Relaxed structures: SrPd3P

One point defect at a time was put into SrPd3P: Pd-on-Sr antisite; Pd vacancy (12-fold site); P interstitial. The perfect cell has 30 atoms. Its lattice was held, and the atoms relaxed.

A neutral Pd-on-Sr antisite in SrPd3P (C2/m), 30-atom cell, relaxed in r2SCAN:
30
Lattice="5.9195 0 5.2986 0 5.9195 5.2986 -5.9195 -5.9195 5.2986" pbc="T T T"
Pd 1.493 1.398 2.614
Pd -1.398 -1.493 2.685
P 2.981 -0.022 3.805
Pd 0.022 2.939 4.5
Sr -5.86 -5.891 5.317
Sr -2.976 -2.943 5.299
Sr -0.029 -0.06 5.28
Pd -3.219 0.032 6.002
Pd 2.981 -0.022 6.098
P -0.041 -2.931 6.836
P 0.022 2.938 6.793
Pd -4.528 -1.383 7.923
Pd -1.49 -1.38 7.917
Pd -1.477 1.413 7.891
Pd 4.506 1.414 7.948
Pd 1.493 4.427 7.948
Pd -1.413 -4.443 8.005
Pd 1.383 -1.392 7.973
Pd 1.421 1.4 7.956
P 2.975 -0.025 9.044
P -2.988 0.041 9.06
Pd -0.032 -2.7 9.894
Pd -0.03 2.686 9.883
Sr -2.944 -2.939 10.597
Pd 0.012 -0.012 10.597
Sr 2.939 2.944 10.597
Pd -2.686 0.03 11.312
P 0.025 -2.975 12.151
Pd -1.4 -1.421 13.239
Pd 1.38 1.49 13.277

A neutral Pd-on-Sr antisite in SrPd3P (C2/m), 30-atom cell, relaxed in PBEsol:
30
Lattice="5.8566 -0.0001 5.2628 -0.0001 5.8566 5.2628 -5.8568 -5.8568 5.2631" pbc="T T T"
Pd -1.413 -1.486 2.665
P 2.947 -0.015 3.78
Pd 0.017 2.908 4.469
Sr -0.031 -0.057 5.238
Sr -5.8 -5.826 5.288
Sr -2.942 -2.915 5.263
Pd -3.183 0.027 5.982
Pd 2.949 -0.017 6.057
P 0.015 2.91 6.746
P -0.029 -2.915 6.768
Pd -1.472 1.401 7.837
Pd -4.371 -4.444 7.861
Pd -4.453 -1.399 7.883
Pd -1.471 -1.379 7.857
Pd 1.398 -1.404 7.906
Pd 1.406 1.38 7.898
Pd 4.43 1.427 7.894
Pd 1.477 4.38 7.894
Pd -1.401 -4.385 7.952
P -2.942 0.029 9.021
P 2.933 -0.019 9.005
Pd -0.027 -2.674 9.807
Pd -0.031 2.668 9.791
Sr -2.912 -2.905 10.528
Pd 0.007 -0.008 10.526
Sr 2.905 2.912 10.523
Pd -2.668 0.03 11.261
P 0.019 -2.934 12.046
Pd -1.38 -1.406 13.154
Pd 1.379 1.471 13.194

A neutral Pd vacancy (12-fold site) in SrPd3P (C2/m), 30-atom cell, relaxed in r2SCAN:
{"group": "C2/m", "cell": {"a": 13.505, "b": 8.371, "c": 9.907, "beta": 95.98}, "sites": [["P", "4i", 0.0156, 0.5, 0.2613], ["P", "4i", 0.1542, 0, 0.3937], ["P", "4i", 0.1721, 0, 0.9197], ["Pd", "2d", 0, 0.5, 0.5], ["Pd", "4e", 0.25, 0.25, 0], ["Pd", "4i", 0.0261, 0, 0.7749], ["Pd", "4i", 0.1301, 0.5, 0.8804], ["Pd", "4i", 0.1696, 0, 0.1586], ["Pd", "4i", 0.1722, 0.5, 0.1642], ["Pd", "4i", 0.2056, 0.5, 0.4521], ["Pd", "8j", 0.0934, 0.2536, 0.3229], ["Sr", "4g", 0, 0.2493, 0], ["Sr", "8j", 0.1593, 0.2494, 0.6609]]}

A neutral Pd vacancy (12-fold site) in SrPd3P (C2/m), 30-atom cell, relaxed in PBEsol:
{"group": "C2/m", "cell": {"a": 13.393, "b": 8.283, "c": 9.814, "beta": 95.77}, "sites": [["P", "4i", 0.0146, 0.5, 0.2605], ["P", "4i", 0.1528, 0, 0.3949], ["P", "4i", 0.1718, 0, 0.9194], ["Pd", "2d", 0, 0.5, 0.5], ["Pd", "4e", 0.25, 0.25, 0], ["Pd", "4i", 0.026, 0, 0.7735], ["Pd", "4i", 0.1308, 0.5, 0.8816], ["Pd", "4i", 0.1692, 0, 0.1592], ["Pd", "4i", 0.1719, 0.5, 0.1646], ["Pd", "4i", 0.2059, 0.5, 0.4522], ["Pd", "8j", 0.0929, 0.2543, 0.3238], ["Sr", "4g", 0, 0.2488, 0], ["Sr", "8j", 0.1602, 0.2502, 0.6618]]}

A neutral P interstitial in SrPd3P (C2/m), 30-atom cell, relaxed in r2SCAN:
31
Lattice="5.9195 0 5.2986 0 5.9195 5.2986 -5.9195 -5.9195 5.2986" pbc="T T T"
Pd 0.262 -0.788 2.471
Pd -2.081 -2.001 2.749
P 2.997 -0.001 3.928
Pd 0.06 2.982 4.623
Sr -2.942 -3.044 5.423
Sr 0.031 0.029 5.39
Pd -2.939 -0.033 5.985
Pd 3.051 -0.039 6.208
P 0.016 -2.974 6.794
P -0.178 2.955 6.897
Pd -1.451 -4.48 7.911
Pd -1.544 -1.565 7.942
Pd -4.367 -1.47 7.946
Pd 1.216 -1.257 7.949
Pd 1.667 1.782 7.922
P 2.331 4.157 7.885
Pd -1.343 1.225 7.959
Pd 4.505 1.557 7.995
Pd -4.328 -4.365 8.05
P 2.996 -0.008 8.968
P -2.939 -0.023 9.141
Pd 0.07 -2.943 9.787
Pd -0.032 3.012 9.777
Sr -2.854 -3.027 10.482
Sr 0.008 0.021 10.631
Sr 2.955 2.917 10.634
Pd -3.099 -0.159 11.442
P 0.126 -2.998 12.081
Pd -1.257 -1.474 13.211
Pd 1.645 1.58 13.199
Sr 0.02 0.075 15.603

A neutral P interstitial in SrPd3P (C2/m), 30-atom cell, relaxed in PBEsol:
31
Lattice="5.8566 -0.0001 5.2628 -0.0001 5.8566 5.2628 -5.8568 -5.8568 5.2631" pbc="T T T"
Pd 0.143 -0.727 2.423
Pd -2.116 -2.082 2.733
P 2.972 0.005 3.914
Pd 0.065 2.974 4.603
Sr 0.066 0.034 5.327
Sr -2.903 -3.022 5.414
Pd -2.881 -0.041 5.933
Pd 3.086 -0.063 6.193
P 0.04 -2.942 6.737
P -0.17 2.932 6.87
P 2.193 4.095 7.842
Pd -1.437 -4.427 7.854
Pd -1.549 -1.584 7.887
Pd -4.331 -1.442 7.897
Pd 1.172 -1.199 7.887
Pd -1.259 1.148 7.908
Pd 1.641 1.709 7.859
Pd -4.287 -4.307 8.009
Pd 4.444 1.589 7.953
P 3.007 -0.038 8.884
P -2.893 -0.026 9.092
Pd 0.083 -2.893 9.71
Pd -0.012 2.997 9.68
Sr -2.814 -2.998 10.435
Sr 2.939 2.884 10.528
Sr 0.018 0.027 10.591
Pd -3.092 -0.162 11.39
P 0.114 -2.948 11.995
Pd -1.298 -1.452 13.141
Pd 1.693 1.6 13.104
Sr 0.038 0.104 15.458
